Relaxed structures from a DFT study of a Si dangling bond (backed by three Si, a model of the Pb1 centre) near the interface of Si4O5N2 on Si(001)

They can include metastable forms and reference structures, such as a clean host or a free molecule. Learned potentials proposed many of the starting structures, and made any amorphous part.

A reaction's end (H7N22O54Si154, net moment 1 μB), relaxed in HSE06:
237
Lattice="11.5491 0 0 0 11.5491 0 -0.5436 -0.5228 28.8671" pbc="T T T"
O 10.912 7.286 0.166
O 3.319 11.365 0.394
O 0.342 11.47 0.383
Si 10.252 11.462 0.538
Si 9.293 3.841 0.575
O 5.212 6.016 0.616
Si 4.958 11.259 0.647
Si 2.204 3.53 0.665
Si 4.599 7.51 0.688
H 1.715 9.702 0.701
Si 5.192 3.279 0.831
Si 9.47 7.449 1.001
Si 2.306 7.448 1.089
Si 1.828 11.375 1.131
Si 9.537 1.811 1.85
O 5.578 8.072 1.858
Si 9.537 9.586 1.957
Si 5.49 5.216 2.058
Si 1.807 5.428 2.086
Si 5.494 1.461 2.151
Si 9.382 5.518 2.23
Si 1.846 1.83 2.253
Si 1.809 9.368 2.344
Si 5.55 9.664 2.291
Si 7.577 1.732 3.292
Si 11.354 1.866 3.417
Si 11.399 5.537 3.444
Si 7.402 5.595 3.437
Si 7.621 9.651 3.404
Si 3.669 5.534 3.529
Si 11.331 9.458 3.489
Si 3.704 1.729 3.639
Si 3.691 9.574 3.716
Si 7.502 7.608 4.712
Si 7.586 -0.067 4.829
Si 7.501 3.649 4.762
Si 11.362 7.497 4.796
Si 11.374 11.446 4.769
Si 3.716 3.675 4.941
Si 11.376 3.693 4.88
Si 3.693 7.51 4.856
Si 3.637 11.446 5.043
Si 9.416 7.531 6.133
Si 1.752 3.68 6.244
Si 5.653 3.666 6.242
Si 9.418 3.692 6.184
Si 1.737 7.533 6.177
Si 5.635 7.556 6.178
Si 1.668 11.43 6.249
Si 5.654 11.417 6.219
Si 9.49 11.435 6.189
Si 9.426 5.631 7.544
Si 1.711 9.471 7.53
Si 9.451 9.474 7.509
Si 1.727 1.774 7.613
Si 5.63 1.753 7.601
Si 9.461 1.78 7.577
Si 1.748 5.63 7.576
Si 5.648 5.631 7.557
Si 5.617 9.477 7.552
Si 3.681 1.748 8.923
Si 7.542 1.747 8.947
Si 3.699 5.635 8.917
Si 7.537 5.633 8.949
Si 11.36 5.633 8.927
Si 3.649 9.494 8.869
Si 7.542 9.486 8.906
Si 11.362 9.483 8.902
Si 11.371 1.774 8.963
Si -0.169 -0.166 10.313
Si 3.662 -0.172 10.286
Si 7.529 -0.168 10.323
Si -0.169 3.695 10.292
Si 3.687 3.676 10.257
Si 7.526 3.679 10.269
Si -0.169 7.587 10.273
Si 3.661 7.598 10.255
Si 7.536 7.583 10.281
Si 9.441 3.645 11.612
Si 1.775 3.66 11.634
Si 5.602 3.683 11.622
Si 9.467 7.609 11.628
Si 5.585 7.662 11.607
Si 1.767 -0.173 11.69
Si 5.569 -0.164 11.662
Si 9.462 -0.158 11.684
Si 1.75 7.562 11.655
Si 9.486 5.615 12.836
Si 5.54 5.694 12.838
Si 5.567 1.759 13.012
Si 1.76 5.589 12.96
Si 1.75 1.758 13.057
Si 9.447 1.762 13.051
Si 1.806 9.462 13.083
Si 5.618 9.522 13.112
Si 9.453 9.494 13.078
Si 7.518 5.776 14.03
Si -0.209 5.442 14.246
Si 3.701 5.672 14.302
Si -0.181 1.714 14.437
Si 7.484 1.725 14.377
Si 3.678 1.813 14.432
Si -0.15 9.421 14.403
Si 3.716 9.457 14.527
Si 7.558 9.626 14.516
Si 7.334 3.863 15.278
Si -0.122 7.363 15.531
Si 7.534 7.542 15.58
Si 3.615 3.81 15.739
Si -0.184 -0.229 15.807
Si 3.733 -0.099 15.813
Si -0.262 3.62 15.83
Si 3.743 7.467 15.866
Si 7.619 -0.01 16.056
Si 9.067 3.862 16.747
Si 5.627 4.446 16.788
Si 9.486 7.075 16.773
Si 5.79 6.796 16.944
Si 1.695 6.875 16.922
Si 1.747 0.191 17.02
H 1.73 1.69 17.014
Si 1.707 4.372 17.059
Si 5.572 -0.035 17.314
N 9.29 5.426 17.419
Si 9.68 -0.035 17.476
O 8.295 2.755 17.763
O 1.395 7.834 18.228
O 5.355 10.121 18.212
O 6.039 3.949 18.333
N 5.642 1.349 18.427
N 9.757 7.636 18.407
O 9.469 10.233 18.448
O 10.239 1.113 18.539
O 1.979 3.714 18.546
O 6.297 6.977 18.499
Si 6.897 2.597 18.598
Si 9.695 6.015 18.953
Si 1.844 -0.047 19.357
Si 9.384 8.942 19.415
O 11.124 5.458 19.47
N 3.557 -0.095 19.613
O 3.42 8.675 19.571
Si 4.426 9.95 19.556
Si 1.815 8.375 19.685
Si 4.536 1.328 19.792
N 1.044 1.492 19.945
Si 7.14 7.073 19.884
Si 10.869 1.318 20.039
Si 1.919 3.045 20.026
N 7.799 8.676 20.016
N 1.191 9.992 20.046
O 7.404 2.312 20.097
N 8.484 5.938 20.133
N 3.477 2.527 20.572
O 1.357 7.109 20.679
O 10.378 9.03 20.746
O 7.555 -0.299 20.83
Si 0.442 5.713 20.821
O 5.412 9.716 20.813
O 10.618 -0.011 20.911
O 10.148 2.485 20.908
H 6.137 6.85 20.929
O 1.32 4.304 20.966
Si 7.013 9.747 21.077
Si 7.043 1.192 21.233
Si -0.093 10.189 21.176
N 5.364 1.171 21.338
Si 9.013 5.657 21.739
N 10.749 5.89 22.037
H 2.903 0.52 22.086
Si 3.877 1.614 22.072
O 8.641 4.161 22.219
Si 9.251 2.673 22.27
O 7.982 1.671 22.455
O 8.08 6.691 22.567
O 7.306 9.264 22.607
O 0.545 10.359 22.668
Si 7.213 7.815 23.326
O 5.625 7.439 23.381
O 3.951 2.041 23.644
O 10.156 2.441 23.578
H 1.254 4.75 23.735
Si 10.952 6.174 23.729
O 10.789 7.754 24.095
Si 1.002 10.886 24.16
H 7.079 4.374 24.349
N 0.847 5.466 24.319
O 2.501 -0.053 24.367
O 3.222 8.09 24.36
O 9.634 5.546 24.454
O 0.035 0.541 24.616
Si 4.701 7.513 24.707
Si 3.578 1.042 24.915
N 7.815 7.751 24.929
Si 10.477 1.658 24.95
N 0.877 9.486 25.134
N 7.109 4.954 25.174
Si 8.376 6.094 25.319
O 4.897 0.259 25.428
O 4.604 6.025 25.38
Si 10.905 8.757 25.369
O 9.782 9.907 25.486
O 9.203 0.912 25.613
Si 2.189 8.498 25.562
N 5.364 8.613 25.852
O 11.003 2.763 25.994
Si 1.34 5.545 25.973
N 7.259 10.552 26.041
O 3.039 1.962 26.13
Si 7.046 8.831 26.05
Si 5.736 5.146 26.173
O 1.802 7.071 26.228
Si 8.886 11.018 26.272
O 2.471 4.469 26.399
Si 5.912 -0.086 26.663
O 10.899 7.907 26.737
O 2.946 9.369 26.68
N 5.097 3.68 26.804
N 8.872 6.165 26.941
Si 3.403 3.292 27.018
N -0.006 5.242 27.009
Si 4.439 9.095 27.203
O 6.462 1.296 27.304
Si -0.4 3.603 27.359
O 6.3 6.038 27.417
Si 10.46 6.505 27.431
O 7.452 8.381 27.562
Si 6.071 2.751 27.934
Si 7.631 6.797 27.947
N 5.086 10.537 27.898
O 9.195 11.036 27.867
O 0.718 2.834 28.221
O 9.883 3.577 28.327
O 4.346 7.894 28.265
O 7.427 3.43 28.489
H 1.237 7.132 28.598
N 3.192 2.989 28.733
